Relaxed surfaces of LaBiOSe2 (P4/nmm)

Miller indices refer to the conventional cell with roughly a = 4.2 Å, c = 14.8 Å. A slab's termination, or an adsorbate's site, needn't be the most stable one. Unless it was free, the lattice is the bulk crystal's, which may come from another functional.

A (001) slab (2 Bi, 2 La, 2 O and 4 Se atoms), relaxed in r2SCAN:
10
Lattice="4.0751 0 0 0 4.0751 0 0 0 27.0573" pbc="T T F"
Se 1.019 1.019 7.51
Bi 3.056 3.056 8.081
Se 3.056 3.056 10.705
La 1.019 1.019 12.29
O 3.056 1.019 13.529
O 1.019 3.056 13.529
La 3.056 3.056 14.767
Se 1.019 1.019 16.352
Bi 1.019 1.019 18.976
Se 3.056 3.056 19.548

A (001) slab with CO added as an adsorbate (4 Bi, 1 C, 4 La, 5 O and 8 Se atoms), relaxed in r2SCAN with the first 14 atoms held:
22
Lattice="4.0751 4.0751 0 -4.0751 4.0751 0 0 0 27.0573" pbc="T T F"
Se 1.019 1.019 6.26
Se 1.019 5.094 6.26
Bi -1.019 3.056 6.831
Bi 3.056 3.056 6.831
Se -1.019 3.056 9.455
Se 3.056 3.056 9.455
La 1.019 1.019 11.04
La 1.019 5.094 11.04
O -1.019 1.019 12.279
O -3.056 3.056 12.279
O 1.019 3.056 12.279
O -1.019 5.094 12.279
La -1.019 3.056 13.517
La 3.056 3.056 13.517
Se 1.019 1.018 15.1
Se 1.019 5.093 15.088
Bi -3.057 5.092 17.716
Bi 1.018 5.091 17.709
Se -1.02 3.053 18.162
Se -1.018 7.129 18.162
C 1.054 5.169 21.08
O 1.105 5.291 22.198

A (001) slab (2 Bi, 2 La, 2 O and 4 Se atoms), relaxed in r2SCAN+rVV10:
10
Lattice="4.1216 0 0 0 4.1216 0 0 0 27.2908" pbc="T T F"
Se 1.03 1.03 7.815
Bi 3.091 3.091 8.295
Se 3.091 3.091 10.906
La 1.03 1.03 12.429
O 3.091 1.03 13.645
O 1.03 3.091 13.645
La 3.091 3.091 14.862
Se 1.03 1.03 16.385
Bi 1.03 1.03 18.996
Se 3.091 3.091 19.476

A (001) slab (4 Bi, 4 La, 4 O and 8 Se atoms), relaxed in r2SCAN+rVV10 with the first 12 atoms held:
20
Lattice="4.1216 0 0 0 4.1216 0 0 0 41.9347" pbc="T T F"
O 3.091 1.03 13.645
O 1.03 3.091 13.645
La 3.091 3.091 14.859
Se 1.03 1.03 16.396
Bi 1.03 1.03 19.023
Se 3.091 3.091 19.471
Se 1.03 1.03 22.464
Bi 3.091 3.091 22.912
Se 3.091 3.091 25.538
La 1.03 1.03 27.076
O 3.091 1.03 28.289
O 1.03 3.091 28.289
Se 1.03 1.03 7.815
Bi 3.091 3.091 8.295
Se 3.091 3.091 10.906
La 1.03 1.03 12.429
La 3.091 3.091 29.506
Se 1.03 1.03 31.029
Bi 1.03 1.03 33.64
Se 3.091 3.091 34.12
